Relaxed surfaces of PdHgPt2S4 (P42/mmc)

Miller indices refer to the conventional cell with roughly a = 3.5 Å, c = 25.8 Å. A slab's termination, or an adsorbate's site, needn't be the most stable one. Unless it was free, the lattice is the bulk crystal's, which may come from another functional.

A (001) slab (4 Hg, 4 Pd, 8 Pt and 16 S atoms), relaxed in r2SCAN with the first 20 atoms held:
32
Lattice="3.5951 0 0 0 7.1902 0 0 0 37.6165" pbc="T T F"
Pd 0 0 11.62
Pd 0 3.595 11.62
S 0 1.798 13.136
S 0 5.393 13.136
Pt 1.798 1.798 14.61
Pt 1.798 5.393 14.61
S 0 1.798 16.099
S 0 5.393 16.099
Hg 0 0 17.905
Hg 0 3.595 17.905
S 1.798 0 19.711
S 1.798 3.595 19.711
Pt 1.798 1.798 21.2
Pt 1.798 5.393 21.2
S 1.798 0 22.675
S 1.798 3.595 22.675
Pd 0 0 24.191
Pd 0 3.595 24.191
S 1.798 0 25.707
S 1.798 3.595 25.707
S 0 2.492 7.171
S 0 4.697 7.171
Pt 1.798 2.126 8.656
Pt 1.798 5.063 8.656
S 0 1.8 10.093
S 0 5.39 10.093
Pt 1.798 1.797 27.207
Pt 1.798 5.393 27.183
S 1.798 3.618 28.658
S 1.798 7.168 28.659
Hg 0 0.43 30.734
Hg 0 3.184 30.733

A (001) slab (4 Hg, 4 Pd, 8 Pt and 16 S atoms), relaxed in r2SCAN with the first 22 atoms held:
32
Lattice="3.5951 0 0 0 7.1902 0 0 0 39.4225" pbc="T T F"
S 0 1.798 11.909
S 0 5.393 11.909
Pd 0 0 13.426
Pd 0 3.595 13.426
S 0 1.798 14.942
S 0 5.393 14.942
Pt 1.798 1.798 16.416
Pt 1.798 5.393 16.416
S 0 1.798 17.905
S 0 5.393 17.905
Hg 0 0 19.711
Hg 0 3.595 19.711
S 1.798 0 21.517
S 1.798 3.595 21.517
Pt 1.798 1.798 23.006
Pt 1.798 5.393 23.006
S 1.798 0 24.481
S 1.798 3.595 24.481
Pd 0 0 25.997
Pd 0 3.595 25.997
S 1.798 0 27.513
S 1.798 3.595 27.513
Hg 0 0 6.67
S 0 2.487 8.987
S 0 4.703 8.987
Pt 1.798 2.117 10.469
Pt 1.798 5.073 10.469
Pt 1.798 1.783 29.006
Pt 1.798 5.407 29.006
S 1.798 0 30.474
S 1.798 3.595 30.45
Hg 0 3.595 32.536

A (001) slab (8 Hg, 8 Pd, 16 Pt and 32 S atoms), relaxed in r2SCAN with the first 40 atoms held:
64
Lattice="3.5951 0 0 0 14.3804 0 0 0 37.6165" pbc="T T F"
Pd 0 0 11.62
Pd 0 3.595 11.62
Pd 0 7.19 11.62
Pd 0 10.785 11.62
S 0 1.798 13.136
S 0 5.393 13.136
S 0 8.988 13.136
S 0 12.583 13.136
Pt 1.798 1.798 14.61
Pt 1.798 5.393 14.61
Pt 1.798 8.988 14.61
Pt 1.798 12.583 14.61
S 0 1.798 16.099
S 0 5.393 16.099
S 0 8.988 16.099
S 0 12.583 16.099
Hg 0 0 17.905
Hg 0 3.595 17.905
Hg 0 7.19 17.905
Hg 0 10.785 17.905
S 1.798 0 19.711
S 1.798 3.595 19.711
S 1.798 7.19 19.711
S 1.798 10.785 19.711
Pt 1.798 1.798 21.2
Pt 1.798 5.393 21.2
Pt 1.798 8.988 21.2
Pt 1.798 12.583 21.2
S 1.798 0 22.675
S 1.798 3.595 22.675
S 1.798 7.19 22.675
S 1.798 10.785 22.675
Pd 0 0 24.191
Pd 0 3.595 24.191
Pd 0 7.19 24.191
Pd 0 10.785 24.191
S 1.798 0 25.707
S 1.798 3.595 25.707
S 1.798 7.19 25.707
S 1.798 10.785 25.707
S 0 2.493 7.172
S 0 4.697 7.172
S 0 9.684 7.172
S 0 11.887 7.172
Pt 1.798 2.126 8.657
Pt 1.798 5.063 8.657
Pt 1.798 9.317 8.657
Pt 1.798 12.254 8.657
S 0 1.8 10.094
S 0 5.39 10.094
S 0 8.99 10.094
S 0 12.581 10.094
Pt 1.798 1.807 27.188
Pt 1.798 5.393 27.156
Pt 1.798 8.978 27.188
Pt 1.798 12.582 27.221
S 1.798 3.633 28.629
S 1.798 7.153 28.629
S 1.798 0.023 28.703
S 1.798 10.763 28.701
Hg 0 1.372 30.397
Hg 0 9.41 30.407
Hg 0 4.034 31.039
Hg 0 6.743 31.037
